Relaxed point defects in InGa2S4 (P1)

Each is one defect in a periodic cell, named by the atoms that it adds and removes. Nearby atoms may have rearranged, and its site needn't be the most stable one. Unless it was free, the lattice is the bulk crystal's, which may come from another functional.

One interstitial S atom (Ga16In8S33, charge -2), relaxed in r2SCAN+rVV10:
57
Lattice="6.2291 -4.2541 7.9716 -6.6334 -4.2291 8.3175 -4.0595 -8.2926 -8.115" pbc="T T T"
S -3.033 -8.254 -4.701
In -5.24 -8.517 -3.592
Ga -2.056 -6.88 -3.082
S -5.136 -9.545 -1.424
Ga -1.176 -9.722 -1.08
S -1.996 -7.644 -0.984
Ga -7.325 -9.832 -0.928
Ga -1.814 -2.771 -0.689
In -4.839 -6.886 -0.009
S -2.448 -4.38 0.743
S -1.733 -10.759 0.814
S -7.545 -11.011 0.954
S 1.76 -9.597 1.455
S 0.836 -3.138 1.767
S -4.522 -9.189 1.901
Ga -0.352 -9.741 2.201
Ga -1.304 -3.493 2.406
Ga -6.623 -9.694 2.467
S -1.432 -7.692 2.57
S 1.87 -6.289 2.697
Ga 2.795 -8.358 3.049
Ga 1.946 -2.071 3.363
Ga -3.474 -8.087 3.517
S -3.354 -12.379 3.557
S -4.488 -6.059 3.742
In 0.046 -6.594 4.261
S -0.24 -10.611 4.374
In -5.599 -12.905 4.503
S -1.172 -4.385 4.508
S -6.548 -10.607 4.599
In -7.031 -6.635 4.67
S 2.799 -9.447 5.037
Ga -2.277 -11.158 5.213
Ga -3.256 -4.932 5.303
S 3.197 -6.551 5.43
S -3.413 -9.175 5.542
S 1.954 -2.959 5.471
S -4.416 -2.938 5.661
Ga 3.747 -4.394 5.767
S 0.1 -7.741 6.405
S -5.609 -13.986 6.636
S -6.359 -7.511 6.807
Ga -2.072 -7.881 7.025
S -2.203 -12.119 7.2
S -2.837 -5.776 7.315
In 0.567 -5.186 7.833
S 4.333 -4.784 7.905
In -5.247 -11.206 8.189
In -5.679 -4.947 8.253
S -2.356 -9.037 8.924
S 0.698 -7.229 9.891
Ga -1.451 -7.712 10.437
S -1.656 -12.048 10.636
S -2.668 -5.752 10.721
S 3.801 -5.735 10.797
Ga 1.708 -6.179 11.585
S -1.139 -8.4 12.601

One interstitial S atom (Ga16In8S33, charge -4), relaxed in r2SCAN+rVV10:
57
Lattice="6.2291 -4.2541 7.9716 -6.6334 -4.2291 8.3175 -4.0595 -8.2926 -8.115" pbc="T T T"
S -3.169 -8.254 -4.469
In -5.628 -8.501 -3.645
Ga -2.037 -6.863 -3.01
S -3.026 -4.804 -2.772
S -2.048 -11.214 -2.537
S -4.895 -9.67 -1.574
Ga -0.778 -9.814 -1.128
Ga -1.974 -3.534 -1.07
Ga -7.044 -9.926 -1.005
S -1.844 -7.804 -0.977
In 0.759 -6.058 -0.471
In -4.868 -7.205 0.012
In -9.751 -12.229 0.533
S -6.898 -11.445 0.638
S -2.046 -4.885 0.741
S -0.953 -11.002 0.775
S 1.297 -7.969 1.469
S 0.918 -3.067 1.817
S -4.654 -9.326 1.98
S -9.175 -9.954 2.079
Ga -0.293 -9.402 2.131
Ga -6.927 -9.806 2.367
Ga -1.177 -3.638 2.397
S -1.704 -7.604 2.527
Ga 3.15 -8.123 2.916
S -3.127 -12.366 3.491
Ga 1.884 -2.013 3.498
Ga -3.561 -8.254 3.606
S -4.329 -6.039 3.667
S 2.177 -6.006 3.653
S 0.192 -9.785 4.309
In 0.01 -7.102 4.364
In -5.367 -12.81 4.462
S -1.047 -4.589 4.497
S -6.558 -10.633 4.557
In -6.552 -6.421 4.67
Ga -1.545 -11.361 5.07
Ga -3.135 -4.923 5.285
Ga 3.197 -4.876 5.295
S -3.218 -9.423 5.535
S -4.298 -2.929 5.565
S -5.258 -13.785 6.641
S -0.06 -7.479 6.782
S -6.428 -7.438 6.801
Ga -2.233 -7.955 7.09
S -1.838 -12.168 7.199
S -3.264 -5.944 7.238
S 3.211 -5.833 7.269
In -0.081 -4.823 8.033
S -2.617 -8.992 9.052
S 0.565 -7.319 9.942
S 3.839 -5.959 10.518
Ga -1.556 -7.765 10.567
S -1.324 -11.669 10.688
S -2.68 -5.743 10.871
Ga 1.774 -6.216 11.452
S -1.385 -8.431 12.793

One interstitial S atom (Ga16In8S33, charge +1, atomic moments summing to 0.6 μB), loosely relaxed in r2SCAN+rVV10:
57
Lattice="6.2291 -4.2541 7.9716 -6.6334 -4.2291 8.3175 -4.0595 -8.2926 -8.115" pbc="T T T"
Ga -2.027 -10.073 -4.673
S -3.012 -8.002 -4.545
In -5.239 -8.573 -3.583
Ga -1.959 -6.808 -2.854
S -2.081 -11.133 -2.655
S -5.239 -9.63 -1.426
Ga -0.951 -9.753 -1.065
Ga -2.091 -3.499 -0.997
Ga -7.452 -9.806 -0.942
S -1.964 -7.734 -0.854
In -4.925 -7.012 0.006
S -10.304 -12.007 0.356
S -1.214 -10.933 0.814
S -2.196 -4.701 0.872
S -7.721 -10.965 0.97
S 1.971 -9.163 1.721
S -4.494 -9.258 1.887
S 0.996 -3.124 1.926
Ga -0.139 -9.71 2.308
Ga -1.271 -3.395 2.384
Ga -6.652 -9.688 2.468
S -1.305 -7.689 2.57
Ga 3.057 -8.074 3.321
S -3.199 -12.236 3.51
Ga -3.378 -8.129 3.463
S 2.134 -5.964 3.484
S -4.302 -5.993 3.6
In -0.117 -6.541 4.403
In -5.431 -12.738 4.501
S -0.047 -10.553 4.482
In -6.565 -6.463 4.518
S -1.152 -4.256 4.546
S -6.527 -10.5 4.632
Ga -2.139 -11.087 5.223
Ga 3.209 -4.771 5.159
Ga -3.267 -4.738 5.244
S 3.054 -9.102 5.373
S -3.357 -9.134 5.529
S 0.03 -7.533 6.586
S -5.411 -13.729 6.674
S -6.479 -7.677 6.656
Ga -2.118 -7.883 7.096
S -2.181 -12.024 7.228
S 3.295 -5.688 7.175
S -3.102 -5.767 7.257
In -5.13 -11.185 8.144
In -5.482 -5.919 8.149
In 0.393 -4.88 8.078
S -2.499 -8.897 9.038
S 0.723 -7.199 9.899
Ga -1.416 -7.631 10.506
S 3.889 -5.626 10.595
S -1.519 -11.896 10.685
S -2.565 -5.61 10.774
Ga 1.801 -6.064 11.486
S -1.338 -8.461 12.693
S 1.723 -7.091 13.523

One interstitial S atom (Ga16In8S33, charge -1, atomic moments summing to 0.7 μB), loosely relaxed in r2SCAN+rVV10:
57
Lattice="6.2291 -4.2541 7.9716 -6.6334 -4.2291 8.3175 -4.0595 -8.2926 -8.115" pbc="T T T"
S -3.048 -8.215 -4.674
In -5.265 -8.531 -3.591
Ga -2.103 -6.843 -3.035
S -5.174 -9.605 -1.444
Ga -1.194 -9.699 -1.047
Ga -7.367 -9.861 -0.943
S -2.036 -7.64 -0.947
Ga -1.746 -2.72 -0.646
In -4.907 -6.963 -0.004
S -2.385 -4.338 0.75
S -1.641 -10.89 0.792
S -7.661 -11.047 0.932
S 1.773 -9.586 1.492
S 0.877 -3.123 1.835
S -4.567 -9.278 1.867
Ga -0.34 -9.8 2.216
Ga -1.318 -3.423 2.433
Ga -6.684 -9.749 2.451
S -1.462 -7.757 2.53
S 1.897 -6.267 2.792
Ga 2.779 -8.353 3.101
Ga 1.982 -2.003 3.435
Ga -3.511 -8.149 3.466
S -3.352 -12.364 3.555
S -4.511 -6.103 3.681
In -0.02 -6.618 4.213
S -0.215 -10.597 4.414
In -5.586 -12.873 4.526
S -1.177 -4.375 4.504
S -6.593 -10.608 4.602
In -7.026 -6.631 4.645
S 2.85 -9.328 5.131
Ga -2.267 -11.162 5.212
Ga -3.302 -4.89 5.181
S -3.451 -9.197 5.516
S 2.012 -2.965 5.505
S 3.181 -6.363 5.626
S -4.468 -2.937 5.621
Ga 3.938 -4.25 5.841
S 0.034 -7.654 6.411
S -5.624 -13.999 6.637
S -6.325 -7.584 6.771
Ga -2.124 -7.93 6.987
S -2.21 -12.129 7.196
S -2.912 -5.781 7.21
In 0.276 -5.047 7.805
S 4.907 -4.694 7.891
In -5.447 -5.454 8.202
In -5.225 -11.214 8.274
S -2.454 -8.998 8.92
S 0.681 -7.183 9.801
Ga -1.449 -7.685 10.384
S -1.68 -12.062 10.648
S -2.658 -5.724 10.732
S 3.764 -5.685 10.749
Ga 1.671 -6.172 11.533
S -1.1 -8.411 12.529

One interstitial S atom (Ga16In8S33, charge -3, atomic moments summing to 0.6 μB), loosely relaxed in r2SCAN+rVV10:
57
Lattice="6.2291 -4.2541 7.9716 -6.6334 -4.2291 8.3175 -4.0595 -8.2926 -8.115" pbc="T T T"
S -3.131 -8.249 -4.508
In -5.524 -8.637 -3.57
Ga -2.066 -6.884 -2.986
S -1.995 -11.169 -2.566
S -4.837 -9.675 -1.418
Ga -0.812 -9.752 -1.107
Ga -2.013 -3.564 -1.093
Ga -7.023 -9.992 -1.032
S -1.909 -7.768 -0.927
In 0.671 -6.138 -0.371
In -4.968 -7.16 0.133
In -9.815 -12.22 0.561
S -6.971 -11.489 0.641
S -0.954 -11.048 0.722
S -2.056 -4.878 0.757
S 0.996 -3.001 1.741
S 1.093 -7.973 1.944
S -4.74 -9.379 1.997
Ga -7.007 -9.838 2.344
Ga -0.482 -9.583 2.273
Ga -1.123 -3.523 2.274
S -1.851 -7.781 2.612
Ga 3.213 -8.077 3.041
S -3.12 -12.365 3.533
Ga 1.962 -1.995 3.456
S 2.389 -5.832 3.595
Ga -3.737 -8.31 3.661
S -4.349 -6.056 3.655
In 0.055 -6.808 4.064
S -0.027 -10.326 4.381
S -1.008 -4.47 4.393
In -5.395 -12.801 4.501
S -6.617 -10.622 4.554
In -6.539 -6.384 4.736
Ga -1.95 -11.245 5.229
S 3.106 -9.101 5.206
Ga -3.08 -4.946 5.213
Ga 3.346 -4.768 5.291
S -4.22 -2.949 5.481
S -3.387 -9.402 5.653
S 0.027 -7.555 6.41
S -5.276 -13.642 6.741
S -6.449 -7.559 6.791
Ga -2.109 -7.935 7.028
S -1.866 -12.249 7.219
S -3.148 -5.945 7.184
S 3.259 -5.815 7.225
In 0.001 -4.911 7.873
S -2.399 -9.008 8.984
S 0.668 -7.249 9.852
S -3.034 -14.097 9.999
S 3.912 -5.84 10.408
Ga -1.423 -7.756 10.541
S -1.288 -11.664 10.755
S -2.583 -5.751 10.858
Ga 1.887 -6.188 11.391
S -1.225 -8.331 12.807

In in place of one Ga atom (Ga15In9S32, charge +2), loosely relaxed in r2SCAN+rVV10:
56
Lattice="6.2291 -4.2541 7.9716 -6.6334 -4.2291 8.3175 -4.0595 -8.2926 -8.115" pbc="T T T"
S -3.062 -7.982 -4.601
In -5.272 -8.5 -3.578
Ga -1.947 -6.844 -2.905
S -2.208 -11.123 -2.687
S -3.104 -4.856 -2.593
S -5.219 -9.595 -1.442
Ga -1.752 -3.568 -1.195
Ga -1.019 -9.809 -1.092
Ga -7.409 -9.755 -0.872
S -1.958 -7.75 -0.894
In -4.892 -7.116 -0.001
S -1.342 -10.998 0.761
S -2.501 -4.475 0.783
S -7.664 -10.885 1.037
S 1.876 -9.392 1.493
S 0.806 -2.914 1.737
S -4.359 -9.259 1.881
Ga -0.232 -9.752 2.204
Ga -1.299 -3.341 2.396
Ga -6.498 -9.671 2.474
S -1.261 -7.651 2.531
In 3.1 -8.124 3.099
Ga -3.332 -8.055 3.448
S 2.055 -5.851 3.376
Ga 1.882 -1.822 3.374
S -3.277 -12.208 3.522
Ga -2.268 -14.243 3.557
S -4.225 -5.916 3.585
S -0.113 -10.522 4.402
In -0.125 -6.447 4.356
In -5.515 -12.778 4.484
In -6.475 -6.433 4.505
S -1.167 -4.204 4.543
S -6.5 -10.494 4.659
Ga 3.081 -4.712 5.068
Ga -2.193 -11.028 5.224
Ga -3.237 -4.76 5.33
S -2.318 -15.384 5.521
S -3.377 -9.062 5.509
S -0.093 -7.82 6.415
S -5.472 -13.868 6.615
S -6.267 -7.448 6.693
S 3.378 -5.762 7.068
S -2.189 -11.984 7.215
Ga -2.332 -7.742 7.157
S -3.122 -5.664 7.347
In -5.165 -11.3 8.027
In 1.643 -7.262 8.059
In -6.012 -4.738 8.262
S -2.429 -8.993 8.992
S 0.602 -7.285 10.253
S -1.28 -11.831 10.571
Ga -1.697 -7.645 10.55
S 3.796 -5.605 10.632
S -2.692 -5.607 10.742
S -1.427 -8.471 12.703

In in place of one Ga atom (Ga15In9S32, charge -2), loosely relaxed in r2SCAN+rVV10:
56
Lattice="6.2291 -4.2541 7.9716 -6.6334 -4.2291 8.3175 -4.0595 -8.2926 -8.115" pbc="T T T"
S -3.056 -8.112 -4.742
In -5.246 -8.591 -3.725
In -1.428 -6.957 -3.042
S -3.056 -4.873 -2.692
S -5.154 -9.637 -1.564
Ga -0.893 -9.894 -1.018
Ga -7.331 -9.838 -0.973
Ga -2.117 -3.52 -1.004
S -1.852 -7.85 -0.782
In -4.653 -6.948 -0.225
S -1.198 -11.047 0.888
S -2.431 -4.711 0.881
S -7.456 -10.945 0.97
S 2.002 -9.296 1.725
S -4.341 -9.055 1.663
S 0.799 -3.06 1.79
Ga -0.144 -9.725 2.305
Ga -6.515 -9.438 2.298
Ga -1.337 -3.486 2.369
S -1.194 -7.658 2.557
Ga 3.113 -8.084 3.251
Ga 1.952 -1.919 3.328
Ga -3.311 -8.07 3.376
S 2.119 -5.986 3.418
S -3.417 -12.305 3.623
S -4.347 -6.026 3.628
In -0.061 -6.545 4.447
S -0.088 -10.593 4.457
S -6.174 -9.609 4.512
S -1.207 -4.318 4.541
In -6.503 -6.974 4.596
In -5.813 -12.765 4.651
Ga 3.225 -4.821 5.122
Ga -2.202 -11.125 5.185
Ga -3.3 -4.843 5.306
S 1.987 -2.892 5.423
S -3.23 -9.077 5.453
S -4.496 -2.892 5.625
S 0.005 -7.539 6.623
S -5.345 -14.117 6.722
S -6.557 -7.365 6.987
Ga -2.192 -7.764 7.119
S 3.103 -5.741 7.133
S -2.095 -12.062 7.193
S -3.232 -5.757 7.311
In -5.022 -11.495 8.006
In 0.23 -4.955 8.119
In -6.239 -4.844 8.314
S -2.504 -8.999 8.936
S 0.639 -7.248 9.951
S -1.589 -11.739 10.467
Ga -1.485 -7.83 10.535
S 3.73 -5.73 10.623
S -2.597 -5.842 10.751
Ga 1.638 -6.084 11.563
S -1.313 -8.751 12.648

In in place of one Ga atom (Ga15In9S32, charge -4), loosely relaxed in r2SCAN+rVV10:
56
Lattice="6.2291 -4.2541 7.9716 -6.6334 -4.2291 8.3175 -4.0595 -8.2926 -8.115" pbc="T T T"
Ga -2.214 -10.045 -4.657
S -3.227 -7.998 -4.453
In -5.659 -8.403 -3.471
Ga -2.023 -6.817 -2.87
S -2.091 -11.111 -2.622
S -3.274 -5.009 -2.349
S -5.17 -9.771 -1.436
Ga -0.77 -9.828 -1.161
Ga -2.042 -3.623 -0.959
Ga -7.357 -9.861 -0.923
S -1.697 -7.804 -0.91
In -4.771 -7.207 0.109
S -0.851 -10.973 0.765
S -7.588 -11.046 0.96
S -2.34 -4.711 0.963
S 2.106 -8.97 1.545
S -4.153 -9.531 1.899
S -7.002 -7.546 1.924
S 0.823 -2.922 1.862
Ga -0.044 -9.417 2.141
Ga -6.405 -9.662 2.233
S -1.397 -7.501 2.371
Ga -1.268 -3.559 2.515
S -3.159 -12.3 3.423
In 3.406 -7.885 3.369
Ga -3.334 -8.146 3.457
S 1.853 -5.811 3.469
S -4.457 -6.146 3.72
In -5.423 -12.623 4.387
S 0.134 -9.704 4.378
In -6.951 -6.847 4.424
S -6.616 -10.431 4.489
In -0.085 -7.013 4.476
S -1.186 -4.527 4.607
Ga -1.642 -11.23 5.007
Ga 3.075 -4.826 5.113
Ga -3.305 -4.93 5.289
S -3.19 -9.252 5.463
S -4.463 -2.938 5.592
S -5.262 -13.801 6.482
S -6.506 -7.565 6.785
S -0.155 -7.434 6.869
S -2.161 -12.08 7.042
S 3.141 -5.813 7.104
Ga -2.353 -7.844 7.151
S -3.361 -5.813 7.331
In -4.884 -11.161 7.955
In -6.234 -5.052 8.136
In 0.25 -4.918 8.126
S -2.67 -8.928 9.103
S 0.575 -7.26 9.976
Ga -1.562 -7.688 10.586
S 3.832 -5.829 10.634
S -2.688 -5.646 10.833
Ga 1.753 -6.15 11.524
S -1.434 -8.598 12.691

In in place of one Ga atom (Ga15In9S32, charge +3, atomic moments summing to 0.6 μB), loosely relaxed in r2SCAN+rVV10:
56
Lattice="6.2291 -4.2541 7.9716 -6.6334 -4.2291 8.3175 -4.0595 -8.2926 -8.115" pbc="T T T"
S -3.066 -7.965 -4.581
In -5.288 -8.492 -3.586
Ga -1.938 -6.83 -2.9
S -2.232 -11.105 -2.683
S -3.115 -4.858 -2.573
S -5.224 -9.537 -1.422
Ga -1.763 -3.559 -1.175
Ga -1.062 -9.801 -1.103
Ga -7.397 -9.803 -0.866
S -1.852 -7.703 -0.867
In -4.799 -7.079 0.034
S -1.273 -11.008 0.748
S -2.519 -4.464 0.795
S -7.711 -10.85 1.066
S 1.906 -9.394 1.557
S 0.789 -2.913 1.74
S -4.35 -9.255 1.882
Ga -0.281 -9.71 2.22
Ga -1.312 -3.339 2.407
S -0.276 -13.892 2.521
Ga -6.496 -9.636 2.469
S -1.271 -7.623 2.541
In 3.137 -8.058 3.167
S 2.03 -5.833 3.378
Ga 1.86 -1.811 3.369
S -3.271 -12.197 3.491
Ga -3.349 -8.036 3.458
Ga -2.279 -14.249 3.555
S -4.229 -5.899 3.584
In -5.54 -12.734 4.363
S -0.125 -10.503 4.404
In -0.136 -6.44 4.393
In -6.47 -6.4 4.527
S -1.172 -4.192 4.558
S -6.492 -10.469 4.659
Ga 3.055 -4.706 5.082
Ga -2.222 -10.982 5.173
Ga -3.242 -4.751 5.333
S -2.331 -15.374 5.529
S -3.409 -9.049 5.516
S -0.119 -7.835 6.433
S -5.486 -13.937 6.486
S -6.276 -7.446 6.701
S 3.356 -5.756 7.076
S -2.163 -11.963 7.193
Ga -2.356 -7.727 7.17
S -3.147 -5.649 7.351
In -4.73 -11.934 7.907
In 1.619 -7.254 8.07
In -6.034 -4.786 8.25
S -2.491 -8.991 8.994
S 0.578 -7.294 10.264
Ga -1.719 -7.657 10.547
S -1.27 -11.793 10.572
S -2.726 -5.615 10.7
S -1.457 -8.459 12.707

In in place of one Ga atom (Ga15In9S32, charge -1, atomic moments summing to 0.6 μB), relaxed in r2SCAN+rVV10:
56
Lattice="6.2291 -4.2541 7.9716 -6.6334 -4.2291 8.3175 -4.0595 -8.2926 -8.115" pbc="T T T"
S -3.088 -8.104 -4.786
In -5.26 -8.605 -3.707
In -1.715 -6.936 -2.984
S -5.159 -9.619 -1.533
Ga -0.879 -9.862 -1.043
Ga -7.345 -9.825 -0.963
Ga -2.092 -3.517 -1.028
S -1.88 -7.85 -0.748
In -4.776 -6.975 -0.122
S -1.151 -11.048 0.844
S -2.353 -4.711 0.853
S -7.52 -10.96 0.958
S 2.007 -9.262 1.723
S -4.359 -9.144 1.745
S 0.852 -3.059 1.757
Ga -0.137 -9.733 2.298
Ga -6.504 -9.584 2.364
Ga -1.286 -3.48 2.355
S -1.218 -7.68 2.566
Ga 3.084 -8.088 3.286
Ga 1.977 -1.892 3.303
Ga -3.318 -8.102 3.416
S 2.126 -5.978 3.419
S -3.356 -12.316 3.6
S -4.321 -6.023 3.603
In -0.069 -6.556 4.442
S -0.079 -10.595 4.456
S -1.175 -4.309 4.53
In -5.74 -12.734 4.593
S -6.221 -10.11 4.551
In -6.545 -6.648 4.582
Ga 3.2 -4.796 5.117
Ga -2.189 -11.126 5.197
S 3.056 -9.099 5.325
Ga -3.265 -4.835 5.295
S 2 -2.851 5.401
S -3.293 -9.111 5.479
S -4.472 -2.892 5.608
S -0.008 -7.564 6.612
S -5.327 -13.939 6.722
S -6.519 -7.503 6.823
Ga -2.204 -7.793 7.117
S 3.169 -5.726 7.127
S -2.103 -12.048 7.211
S -3.242 -5.782 7.29
In -5.056 -11.345 8.093
In 0.247 -4.961 8.094
In -6.208 -4.935 8.246
S -2.474 -9 8.974
S 0.679 -7.252 9.929
Ga -1.464 -7.736 10.493
S -1.513 -11.854 10.611
S 3.774 -5.731 10.603
S -2.589 -5.739 10.699
Ga 1.689 -6.097 11.541
S -1.337 -8.578 12.659

In in place of one Ga atom (Ga15In9S32, charge -3, atomic moments summing to 0.6 μB), loosely relaxed in r2SCAN+rVV10:
56
Lattice="6.2291 -4.2541 7.9716 -6.6334 -4.2291 8.3175 -4.0595 -8.2926 -8.115" pbc="T T T"
S -3.153 -8.17 -4.855
In -5.264 -8.639 -3.759
In -1.438 -6.949 -3.111
S -3.077 -4.815 -2.681
S -5.149 -9.665 -1.586
Ga -0.904 -9.932 -0.995
Ga -7.322 -9.843 -0.977
Ga -2.135 -3.477 -1.015
S -1.768 -7.853 -0.746
In -4.534 -6.984 -0.269
S -1.239 -11.064 0.929
S -2.423 -4.708 0.854
S -7.464 -10.928 0.976
S -4.35 -9.045 1.644
S 1.984 -9.288 1.727
S 0.858 -3.138 1.776
Ga -0.152 -9.736 2.319
Ga -6.532 -9.397 2.298
Ga -1.282 -3.524 2.347
S -1.225 -7.686 2.595
Ga 3.101 -8.073 3.248
Ga 1.95 -1.914 3.306
Ga -3.365 -8.104 3.413
S 2.096 -5.981 3.421
S -3.304 -12.318 3.571
S -4.363 -6.034 3.627
S -0.044 -10.608 4.468
S -6.129 -9.498 4.49
In -0.065 -6.576 4.459
S -1.207 -4.344 4.529
In -6.55 -6.947 4.587
In -5.676 -12.65 4.816
Ga 3.189 -4.802 5.123
Ga -2.156 -11.145 5.175
Ga -3.3 -4.863 5.298
S 1.95 -2.882 5.417
S -3.2 -9.11 5.483
S -4.481 -2.904 5.611
S 0.022 -7.531 6.65
S -5.37 -14.294 6.776
S -6.582 -7.299 6.987
Ga -2.175 -7.764 7.128
S 3.079 -5.696 7.148
S -2.088 -12.078 7.185
S -3.224 -5.764 7.308
In -5.103 -11.554 7.875
In 0.227 -4.941 8.153
In -6.309 -4.75 8.368
S -2.527 -8.954 8.962
S 0.622 -7.261 9.955
S -1.624 -11.705 10.436
Ga -1.518 -7.764 10.555
S 3.753 -5.789 10.581
S -2.564 -5.762 10.86
Ga 1.672 -6.107 11.54
S -1.347 -8.743 12.641

In in place of one S atom (Ga16In9S31, charge +1), relaxed in r2SCAN+rVV10:
56
Lattice="6.2291 -4.2541 7.9716 -6.6334 -4.2291 8.3175 -4.0595 -8.2926 -8.115" pbc="T T T"
S -3.001 -7.995 -4.587
In -5.249 -8.641 -3.674
Ga -1.968 -6.783 -2.901
S -5.159 -9.653 -1.496
Ga -1.99 -3.323 -1.321
Ga -1 -9.823 -1.157
Ga -7.341 -9.895 -0.976
S -1.936 -7.786 -0.925
In -4.866 -7.037 -0.006
S -1.759 -4.659 0.49
S -1.071 -11.049 0.725
S -7.632 -10.995 0.964
S 1.936 -9.287 1.696
S 0.837 -2.692 1.725
S -4.484 -9.318 1.858
Ga -0.258 -9.696 2.277
Ga -1.241 -3.394 2.254
Ga -6.645 -9.65 2.456
S -1.384 -7.697 2.525
Ga 3.107 -8.112 3.233
S 2.105 -6.009 3.349
Ga 2.056 -1.783 3.339
S -3.179 -12.301 3.503
Ga -3.468 -8.14 3.457
S -4.575 -6.155 3.788
In -0.115 -6.557 4.343
In -5.435 -12.778 4.409
S -0.043 -10.599 4.414
S -1.257 -4.336 4.375
S -6.496 -10.524 4.64
Ga 3.161 -4.767 5.044
Ga -2.111 -11.139 5.201
In -6.718 -6.815 5.166
S 3.008 -9.118 5.292
Ga -3.319 -4.904 5.254
S 1.915 -2.837 5.35
S -3.275 -9.19 5.488
S -4.479 -2.918 5.582
S 0.06 -7.568 6.516
S -5.424 -13.882 6.571
Ga -2.102 -7.793 7.054
S 3.11 -5.689 7.064
S -2.087 -12.099 7.209
S -3.172 -5.81 7.268
In -5.404 -8.539 7.805
In -4.841 -11.606 8.015
In 0.179 -4.97 8.01
In -4.317 -16.246 8.487
S -2.471 -8.96 8.948
S 0.703 -7.284 9.881
Ga -1.409 -7.79 10.53
S 3.797 -5.698 10.557
S -2.524 -5.696 10.722
S -1.441 -11.886 10.799
Ga 1.74 -6.163 11.497
S -1.359 -8.598 12.678

In in place of one S atom (Ga16In9S31, charge +3), loosely relaxed in r2SCAN+rVV10:
56
Lattice="6.2291 -4.2541 7.9716 -6.6334 -4.2291 8.3175 -4.0595 -8.2926 -8.115" pbc="T T T"
Ga -1.973 -10.045 -4.804
S -3.049 -8.011 -4.673
In -5.266 -8.624 -3.669
Ga -2.01 -6.792 -2.979
S -5.241 -9.56 -1.468
Ga -1.667 -3.38 -1.405
Ga -1.071 -9.742 -1.184
Ga -7.416 -9.878 -0.959
S -2.009 -7.741 -0.968
In 1.589 -12.354 -0.052
In -4.874 -6.94 0.012
S -1.425 -4.738 0.439
S -1.034 -11.034 0.669
S -7.769 -10.915 0.974
S 1.966 -9.296 1.709
S 0.911 -2.775 1.665
S -4.501 -9.269 1.82
Ga -1.238 -3.417 2.249
Ga -0.261 -9.674 2.271
Ga -6.669 -9.601 2.386
S -1.401 -7.689 2.492
Ga 3.149 -8.108 3.238
S -3.147 -12.229 3.447
Ga -3.506 -8.099 3.426
S 2.047 -6.018 3.41
S -4.524 -6.055 3.697
In -5.423 -12.632 4.313
S -0.056 -10.561 4.402
In -0.223 -6.58 4.374
S -1.238 -4.297 4.384
S -6.55 -10.454 4.593
In -6.611 -6.735 5.02
Ga 3.194 -4.738 5.071
Ga -2.165 -11.017 5.157
Ga -3.335 -4.819 5.243
S 3.078 -9.061 5.303
S 1.931 -2.819 5.332
S -3.412 -9.117 5.496
S -5.46 -13.755 6.511
S -0.028 -7.591 6.531
Ga -2.226 -7.706 7.003
S 3.226 -5.82 7.016
S -2.154 -12.002 7.185
S -3.255 -5.736 7.256
In -4.624 -11.904 8.018
In 0.094 -4.935 7.953
S -2.448 -8.885 8.962
In -5.073 -9.321 9.141
S 0.703 -7.23 9.833
S 3.849 -5.697 10.493
Ga -1.382 -7.671 10.564
S -1.449 -11.803 10.743
S -2.514 -5.622 10.679
Ga 1.751 -6.109 11.446
S -1.348 -8.55 12.68
S 1.717 -7.096 13.506

In in place of one S atom (Ga16In9S31, charge +5), relaxed in r2SCAN+rVV10:
56
Lattice="6.2291 -4.2541 7.9716 -6.6334 -4.2291 8.3175 -4.0595 -8.2926 -8.115" pbc="T T T"
S -2.982 -8 -4.718
In -5.25 -8.501 -3.86
Ga -1.927 -6.854 -3.069
S -2.067 -11.11 -2.725
S -5.005 -9.62 -1.668
Ga -7.183 -9.816 -1.161
Ga -0.965 -9.845 -1.103
S -1.78 -7.669 -0.984
Ga -1.76 -3.17 -0.801
In -4.292 -7.589 -0.239
S -1.277 -10.952 0.788
S -7.867 -10.705 0.831
S -2.301 -4.609 0.78
S -4.516 -9.125 1.802
S 0.938 -3.052 1.762
S 1.902 -9.359 2.14
Ga -0.363 -9.619 2.272
Ga -6.704 -9.553 2.442
Ga -1.229 -3.398 2.353
S -1.371 -7.587 2.495
Ga 2.01 -1.865 3.309
S 2.216 -6.107 3.443
S -3.209 -12.212 3.505
Ga -3.408 -7.981 3.465
S -4.338 -5.894 3.528
Ga 3.04 -8.283 3.901
In -0.07 -6.408 4.264
In -5.428 -12.769 4.44
S -0.145 -10.526 4.447
In -6.561 -6.42 4.532
S -1.148 -4.2 4.517
S -6.49 -10.485 4.568
Ga 3.204 -4.77 5.062
Ga -2.278 -10.98 5.187
Ga -3.241 -4.778 5.234
S -2.244 -15.326 5.361
S -3.477 -9.067 5.481
In 1.623 -9.299 6.466
S -0.096 -7.443 6.497
S -5.37 -14.018 6.575
S -6.399 -7.599 6.641
Ga -2.343 -7.811 7.142
S 3.075 -5.737 7.062
S -1.884 -11.964 7.198
S -3.105 -5.675 7.268
In 0.162 -4.751 8.117
In -5.883 -5.044 8.171
In -3.689 -13.313 8.291
S -2.491 -8.988 8.998
S 0.667 -7.141 9.807
Ga -1.448 -7.659 10.432
S 3.847 -5.624 10.462
S -2.568 -5.605 10.728
S -1.722 -11.966 10.879
Ga 1.784 -6.063 11.386
S -1.349 -8.437 12.632
